Relaxed structures from a DFT study of an O vacancy near the interface of amorphous Al2O3 on β-Ga2O3(-201)

They can include metastable forms and reference structures, such as a clean host or a free molecule. Learned potentials proposed many of the starting structures, and made any amorphous part.

A periodic cell (Al96Ga120O323, charge +1, net moment 1 μB), relaxed in HSE06:
539
Lattice="10.9108 10.5813 0 -10.2616 10.5813 0 0 0 25.3893" pbc="T T T"
Al 0.464 9.909 0.026
Al 0.785 20.528 0.021
Ga -4.616 8.614 0.147
Ga 5.97 8.7 0.115
Ga 3.667 6.676 0.206
Ga 3.974 17.221 0.222
Ga -0.717 2.27 0.34
Ga 1.685 4.244 0.431
Ga -2.444 10.718 0.405
Ga 8.158 10.737 0.418
Ga -0.364 12.762 0.354
Ga 1.983 14.81 0.437
O 3.37 4.868 0.808
O -5.154 6.903 0.769
O 5.438 6.959 0.766
O 3.669 15.428 0.826
O -2.995 9.073 1.022
O 7.607 9.087 1.026
O 0.988 2.672 1.061
O 0.399 5.517 1.066
O -5.824 9.92 1.089
O 4.761 9.959 1.105
O 1.275 13.254 1.099
O 0.694 16.091 1.076
O -2.196 6.136 1.165
O -0.676 11.024 1.175
O 9.923 11.057 1.17
O -6.336 12.485 1.185
O 4.195 12.491 1.241
O -1.632 13.924 1.206
O -4.109 14.616 1.179
O 6.522 14.596 1.166
O -1.879 16.698 1.155
O 2.608 7.694 1.292
O -0.1 8.482 1.314
O -8.729 10.434 1.314
O 1.841 10.423 1.321
O -3.593 12.027 1.272
O 6.972 12.017 1.263
O 2.925 18.271 1.291
O 0.222 19.084 1.321
O -1.776 3.39 1.418
Ga -4.141 5.864 2.032
Ga -3.841 16.49 2.009
Ga 4.645 14.337 2.086
Ga -5.926 14.376 2.072
Ga -1.9 8.015 2.181
Ga -7.399 9.266 2.192
Ga 3.214 9.276 2.166
Ga -8.212 12.187 2.23
Ga 2.394 12.176 2.237
Ga -1.581 18.636 2.195
Ga 1.038 7.184 2.252
Ga 1.352 17.78 2.253
Ga -5.186 11.4 2.444
Ga 5.388 11.374 2.419
Ga -1.212 4.946 2.484
Ga -3.024 13.476 2.538
Ga 7.587 13.479 2.481
Ga -0.907 15.575 2.463
Ga 0.256 10.097 2.631
Ga 0.569 20.7 2.625
O 2.761 3.214 3.121
O 4.929 5.327 3.129
O -3.487 7.365 3.13
O 7.11 7.364 3.138
O 5.239 15.889 3.118
O 3.058 13.795 3.151
O -0.698 6.712 3.264
O -6.941 10.98 3.282
O 3.635 10.967 3.301
O 5.818 13.105 3.336
O -0.382 17.314 3.262
O -2.93 4.64 3.362
O 2.075 6.024 3.427
O -6.304 8.18 3.411
O 4.288 8.188 3.417
O 1.48 8.827 3.416
O -1.341 9.446 3.439
O -4.773 13.11 3.352
O -2.578 15.195 3.353
O 2.379 16.613 3.424
O 1.808 19.428 3.41
O 0.616 1.085 3.477
O 9.247 9.466 3.451
O -4.131 10.252 3.498
O 6.454 10.252 3.507
O 0.938 11.656 3.478
O 0.223 14.494 3.495
O -0.06 3.923 3.563
O -1.925 12.34 3.58
O 8.646 12.349 3.6
Ga 3.775 6.506 3.97
Ga -4.607 8.533 4.017
Ga 5.983 8.537 4.021
Ga 1.946 14.941 4.049
Ga 4.093 17.071 3.96
Ga 1.662 4.352 4.067
Ga -0.586 2.269 4.157
Ga -2.468 10.678 4.155
Ga 8.107 10.693 4.167
Ga -0.253 12.841 4.159
Ga -0.827 6.876 5.141
Ga -0.506 17.468 5.144
Ga -3.026 4.763 5.217
Ga -7.066 11.103 5.157
Ga 3.522 11.096 5.163
Ga -4.885 13.227 5.223
Ga 5.703 13.225 5.199
Ga -2.692 15.347 5.216
Ga 1.383 8.95 5.259
Ga 1.707 19.54 5.259
O -1.318 5.198 5.719
O 0.855 7.272 5.737
O -7.51 9.428 5.731
O 3.071 9.425 5.746
O -5.362 11.53 5.703
O 5.224 11.534 5.712
O -3.176 13.654 5.731
O 7.4 13.657 5.746
O -0.982 15.781 5.703
O 1.181 17.859 5.727
O 1.502 4.48 5.93
O 3.672 6.603 5.87
O -4.719 8.703 5.894
O 5.868 8.702 5.899
O 4.552 14.417 5.949
O 1.809 15.058 5.914
O 3.991 17.181 5.861
O -0.712 2.387 6.001
O -4.174 5.957 5.954
O -1.973 8.05 5.954
O 0.21 10.162 5.99
O -2.571 10.837 5.991
O 8.012 10.838 6.003
O -8.195 12.294 5.967
O 2.389 12.287 5.971
O -0.385 12.971 5.995
O -6.035 14.421 5.954
O -3.842 16.535 5.953
O -1.65 18.637 5.958
O 0.535 20.747 5.992
Ga -6.486 8.352 6.943
Ga 4.1 8.351 6.949
Ga 5.177 15.961 6.947
Ga 0.505 1.136 6.994
Ga 2.678 3.253 6.984
Ga -0.298 4.141 6.992
Ga 4.855 5.385 6.953
Ga 1.901 6.231 6.963
Ga -3.531 7.487 6.963
Ga 7.055 7.49 6.967
Ga -1.352 9.585 6.992
Ga 9.233 9.592 6.998
Ga -4.328 10.48 6.977
Ga 6.256 10.484 6.983
Ga 0.831 11.713 6.994
Ga -2.153 12.608 7.019
Ga 8.429 12.61 7.023
Ga 3.003 13.831 6.97
Ga 0.031 14.725 6.99
Ga 2.225 16.815 6.953
O 2.523 7.784 7.949
O 2.845 18.37 7.938
O 0.919 2.903 7.997
O -1.861 3.579 8.005
O 3.105 5.026 7.992
O 0.344 5.663 7.994
O -5.311 7.128 7.975
O 5.279 7.125 7.979
O -3.128 9.233 7.991
O 7.458 9.231 7.996
O -5.875 9.897 7.965
O 4.711 9.896 7.971
O -0.947 11.363 8.005
O 9.64 11.362 8.01
O -3.723 12.035 7.987
O 6.864 12.032 8
O 1.242 13.486 7.993
O -1.537 14.163 7.995
O 3.423 15.607 7.982
O 0.669 16.25 7.986
O -2.498 6.422 8.216
O -0.312 8.52 8.22
O -8.713 10.643 8.215
O 1.87 10.641 8.219
O -6.534 12.768 8.206
O 4.048 12.77 8.206
O -4.363 14.897 8.21
O 6.218 14.9 8.212
O -2.17 17.002 8.213
O 0.014 19.102 8.22
Ga -3.012 4.763 8.809
Ga -0.807 6.848 8.797
Ga 1.383 8.96 8.779
Ga -7.02 11.088 8.767
Ga 3.565 11.089 8.766
Ga -4.858 13.229 8.797
Ga 5.725 13.23 8.794
Ga -2.684 15.345 8.809
Ga -0.481 17.431 8.798
Ga 1.709 19.544 8.778
Ga -5.408 7.249 9.847
Ga 0.796 3.04 9.862
Ga 2.987 5.148 9.866
Ga 5.18 7.248 9.852
Ga -3.231 9.358 9.86
Ga 7.356 9.358 9.863
Ga -1.058 11.487 9.868
Ga 9.528 11.487 9.87
Ga 1.122 13.621 9.858
Ga 3.311 15.729 9.858
O 0.316 1.352 10.402
O 2.499 3.463 10.4
O 4.682 5.579 10.428
O -3.717 7.679 10.417
O 6.871 7.678 10.419
O -1.54 9.803 10.409
O 9.048 9.802 10.412
O 0.64 11.934 10.401
O 2.824 14.046 10.398
O 5.003 16.162 10.425
O -0.362 4.233 10.637
O -6.572 8.433 10.622
O 4.015 8.432 10.625
O 1.264 9.085 10.635
O -4.391 10.566 10.616
O 6.196 10.565 10.619
O -7.131 11.213 10.625
O 3.455 11.213 10.625
O -2.216 12.687 10.636
O 8.371 12.687 10.64
O -0.038 14.814 10.633
O 1.59 19.666 10.634
O -3.107 4.889 10.674
O 1.836 6.333 10.672
O -0.911 6.985 10.661
O -4.959 13.347 10.657
O 5.626 13.348 10.655
O -2.781 15.469 10.673
O 2.161 16.915 10.667
O -0.585 17.565 10.661
Ga -5.939 9.98 11.626
Ga 4.647 9.981 11.627
Ga -8.903 10.859 11.631
Ga 1.683 10.859 11.63
Ga -3.775 12.105 11.649
Ga 6.811 12.106 11.649
Ga -1.915 3.654 11.66
Ga 0.263 5.762 11.688
Ga -2.692 6.63 11.715
Ga 2.461 7.87 11.666
Ga -0.497 8.734 11.669
Ga -6.724 12.99 11.667
Ga 3.862 12.991 11.665
Ga -1.589 14.234 11.658
Ga -4.558 15.109 11.714
Ga 6.027 15.11 11.712
Ga 0.589 16.342 11.686
Ga -2.366 17.21 11.716
Ga 2.787 18.45 11.665
Ga -0.171 19.315 11.67
O 0.118 10.292 12.619
O -8.276 12.393 12.631
O 2.31 12.394 12.628
O 0.444 20.873 12.621
O -4.264 6.072 12.697
O -2.062 8.18 12.656
O -7.705 9.611 12.669
O 2.879 9.61 12.668
O -5.526 11.755 12.718
O 5.06 11.755 12.716
O -3.329 13.879 12.739
O 7.257 13.881 12.738
O -6.135 14.543 12.659
O 4.452 14.543 12.656
O -3.938 16.651 12.699
O -1.736 18.76 12.657
O -0.869 2.58 12.836
O -1.464 5.418 12.775
O 0.686 7.538 12.787
O -4.902 8.913 12.838
O 5.685 8.912 12.837
O -2.739 11.029 12.842
O 7.848 11.029 12.841
O -0.546 13.162 12.836
O -1.139 15.996 12.775
O 1.012 18.119 12.786
O 1.301 4.678 12.857
O 1.625 15.259 12.855
O 3.467 6.844 12.955
O 3.792 17.426 12.954
Ga 0.824 3 13.393
Ga -3.219 9.354 13.417
Ga 7.368 9.354 13.415
Ga -1.041 11.484 13.352
Ga 9.545 11.484 13.351
Ga 1.148 13.582 13.391
Ga 2.968 5.15 13.46
Ga -5.423 7.273 13.469
Ga 5.164 7.273 13.466
Ga 3.293 15.731 13.457
Al -7.786 9.733 14.438
Al 2.798 9.732 14.436
Al -5.587 11.791 14.522
Al 4.999 11.792 14.521
Al -3.371 13.96 14.536
Al 7.217 13.962 14.536
Al -1.439 5.493 14.599
Al 0.565 7.644 14.601
Al -1.114 16.071 14.6
Al 0.891 18.225 14.602
O -6.13 10.154 14.947
O 4.454 10.153 14.941
O -3.96 12.34 15.005
O 6.627 12.341 15.001
O -2.036 3.874 15.078
O 0.195 5.977 15.118
O 1.625 10.822 15.145
O -1.714 14.452 15.083
O 0.52 16.558 15.117
O 0.743 2.904 15.219
O 2.167 8.238 15.158
O -8.957 10.823 15.15
O -1.173 11.564 15.189
O 9.416 11.563 15.187
O 1.066 13.483 15.216
O -4.589 15.107 15.214
O 5.998 15.111 15.213
O 2.494 18.821 15.16
O 2.882 5.038 15.268
O -2.563 6.676 15.319
O -5.237 7.376 15.313
O 5.349 7.374 15.31
O -3.318 9.495 15.258
O 7.272 9.491 15.256
O 3.207 15.62 15.264
O -2.239 17.254 15.319
O -0.596 8.757 15.401
O -6.728 12.887 15.367
O 3.858 12.888 15.363
O -0.27 19.338 15.401
Al -4.142 6.07 15.918
Al -3.819 16.65 15.916
Al -8.4 12.29 16.011
Al 2.186 12.289 16.004
Al -2.946 11.251 16.113
Al 7.639 11.255 16.112
Al -6.195 14.477 16.107
Al 4.391 14.479 16.107
Al -0.935 2.729 16.21
Al -5.015 9.057 16.17
Al 5.571 9.055 16.164
Al -0.084 10.355 16.174
Al 10.503 10.356 16.174
Al -0.609 13.307 16.212
Al 1.371 5.163 16.45
Al -2.12 8.297 16.429
Al 8.463 8.299 16.425
Al 1.698 15.745 16.448
Al 2.342 8.317 16.96
Al 2.669 18.901 16.963
O 0.116 1.373 17.123
O -4.61 10.709 17.075
O 5.973 10.708 17.06
O 0.437 11.952 17.122
O -2.284 12.825 17.085
O 8.305 12.835 17.071
O -0.088 4.171 17.184
O -1.859 10.202 17.235
O 8.726 10.207 17.235
O 0.236 14.752 17.18
O 1.51 6.791 17.348
O -3.829 8.082 17.34
O 6.756 8.084 17.338
O 3.954 9.048 17.257
O -6.632 9.054 17.265
O 1.833 17.375 17.344
O 2.667 4.192 17.441
O -3.654 5.252 17.393
O 2.994 14.78 17.438
O -3.334 15.833 17.394
O 1.042 9.458 17.453
O 2.932 11.613 17.544
O 1.365 20.04 17.455
O -7.65 11.616 17.556
O -1.273 7.194 17.71
O -5.161 14.103 17.677
O 5.425 14.106 17.672
O -0.951 17.778 17.705
Al -6.16 10.726 17.926
Al 4.422 10.722 17.911
Al -3.281 13.992 18.087
Al 7.305 13.99 18.081
Al -9.18 11.007 18.282
Al 1.408 11.007 18.279
Al -2.38 5.95 18.359
Al -2.059 16.535 18.356
Al 3.824 4.132 18.73
Al 0.331 7.421 18.69
Al 4.149 14.711 18.732
Al 0.653 18.007 18.68
Al -2.468 11.135 18.807
Al 8.117 11.131 18.81
Al -0.364 4.11 18.912
Al -0.04 14.694 18.908
O -2.115 4.263 18.974
O -1.792 14.848 18.971
Al -3.949 8.279 19.108
Al 6.629 8.282 19.107
O -3.637 12.514 19.191
O 6.952 12.509 19.171
O 0.126 5.744 19.56
O 2.105 7.911 19.628
O 0.448 16.332 19.55
O 2.437 18.496 19.623
O 4.18 5.575 19.675
O -3.107 6.808 19.722
O 4.926 8.348 19.719
O -5.653 8.356 19.718
O -3.038 9.644 19.701
O 7.547 9.642 19.702
O -5.888 11.045 19.69
O 4.693 11.032 19.662
O 4.504 16.154 19.679
O -2.788 17.392 19.718
O 0.466 2.883 19.866
O -0.282 8.587 19.921
O -1.126 11.274 19.892
O 9.461 11.273 19.893
O 0.782 13.463 19.861
O 0.043 19.169 19.917
O -9.1 10.763 19.953
O 1.485 10.761 19.95
O -6.751 13.546 20.027
O 3.813 13.532 20.005
Al -6.971 7.188 20.114
Al 3.608 7.191 20.121
Al -5.046 12.668 20.294
Al 5.542 12.658 20.28
Al 1.942 3.067 20.821
Al 1.23 9.111 20.836
Al -6.183 9.716 20.792
Al 4.413 9.724 20.792
Al 2.261 13.651 20.814
Al 1.553 19.691 20.832
Al -0.064 1.278 20.899
Al -1.529 9.611 20.854
Al 9.058 9.613 20.854
Al 0.262 11.859 20.893
O -4.41 14.346 20.974
O 6.131 14.312 20.987
Al 5.032 5.33 21.339
Al 0.333 5.808 21.305
Al 0.654 16.403 21.294
Al -2.597 6.494 21.391
Al 5.354 15.894 21.355
Al -2.273 17.087 21.385
O 1.69 4.657 21.674
O 1.983 15.237 21.675
O -1.345 5.233 21.841
O -6.485 6.89 21.8
O 4.092 6.861 21.809
O -7.682 9.427 21.757
O 2.913 9.426 21.76
O -1.026 15.822 21.823
O -1.945 8.032 21.918
O 0.012 10.243 21.914
O -1.614 18.618 21.913
O 0.336 20.824 21.915
O 1.576 1.824 21.956
O 0.903 7.308 22.002
O -4.846 12.141 22.049
O 5.729 12.064 21.976
O 1.895 12.408 21.951
O 1.23 17.898 21.999
O 6.415 6.248 22.086
O -4.174 6.26 22.09
O 5.533 9.329 22.089
O -5.066 9.373 22.105
O -1.093 2.209 22.243
O -0.764 12.792 22.24
O -2.445 10.545 22.321
O 8.143 10.535 22.335
Al -4.554 13.804 22.719
O 4.342 4.411 22.819
Al -5.104 7.674 22.814
Al 5.487 7.658 22.827
Al -4.096 10.691 22.756
Al 6.481 10.657 22.75
Al 5.926 13.724 22.767
O 4.608 15.006 22.779
Al -1.701 3.733 22.904
Al -1.329 14.328 22.889
Al 2.674 4.756 23.172
Al -0.993 11.216 23.209
Al 9.59 11.227 23.21
Al 2.96 15.331 23.176
O -3.398 3.701 23.501
Al -7.494 9.39 23.536
Al 3.102 9.406 23.548
O -3.044 14.266 23.571
Al 1.734 1.721 23.676
Al 0.974 7.359 23.728
Al -1.956 8.297 23.659
Al 2.066 12.29 23.668
Al 1.294 17.953 23.726
Al -1.641 18.904 23.653
O -3.68 8.028 23.983
O 6.918 7.983 23.986
O 2.082 3.403 24.148
O -7.216 11.093 24.102
O 3.38 11.107 24.097
O 2.199 6.127 24.21
O -0.729 7.033 24.236
O -6.315 8.168 24.19
O 4.264 8.16 24.183
O 2.373 13.978 24.157
O 2.508 16.712 24.218
O -0.405 17.65 24.237
O 1.53 8.935 24.261
O 1.849 19.528 24.262
O 0.24 1.028 24.357
O -0.838 4.141 24.417
O -1.163 9.712 24.4
O 9.418 9.739 24.406
O 0.58 11.588 24.362
O 5.588 13.001 24.411
O -0.489 14.774 24.379
O 6.193 10.504 24.505
O -4.386 10.636 24.502
O -1.957 12.202 24.649
O 8.583 12.259 24.685
Al 4.81 11.553 25.147
Al -5.85 11.36 25.244
Al 7.136 13.458 25.151
Al -1.005 5.655 25.302
Al -3.165 13.529 25.303
Al -0.679 16.264 25.279
